Relaxed point defects in PtGe (Pnma)

Each is one defect in a periodic cell, named by the atoms that it adds and removes. Nearby atoms may have rearranged, and its site needn't be the most stable one. Unless it was free, the lattice is the bulk crystal's, which may come from another functional.

One interstitial H atom (Ge8HPt8), relaxed in r2SCAN with the lattice free:
17
Lattice="5.8991 3.9259 -0.0504 -5.7291 3.6605 0.0291 0.0434 3.7767 6.1452" pbc="T T T"
H -0.021 1.915 0.04
Ge 1.956 3.033 0.574
Ge 1.88 6.766 0.557
Pt 5.67 4.662 1.237
Pt 0.047 4.706 1.262
Pt -2.884 4.749 1.887
Pt 2.891 4.929 1.921
Ge -1.096 2.801 2.551
Ge -1.038 6.516 2.67
Ge 1.227 8.672 3.533
Ge 1.113 4.8 3.675
Pt 3.026 6.596 4.254
Pt -2.827 6.511 4.367
Pt 0.248 6.866 4.938
Pt 0.141 10.483 4.942
Ge -1.692 8.42 5.647
Ge 3.96 8.491 5.601
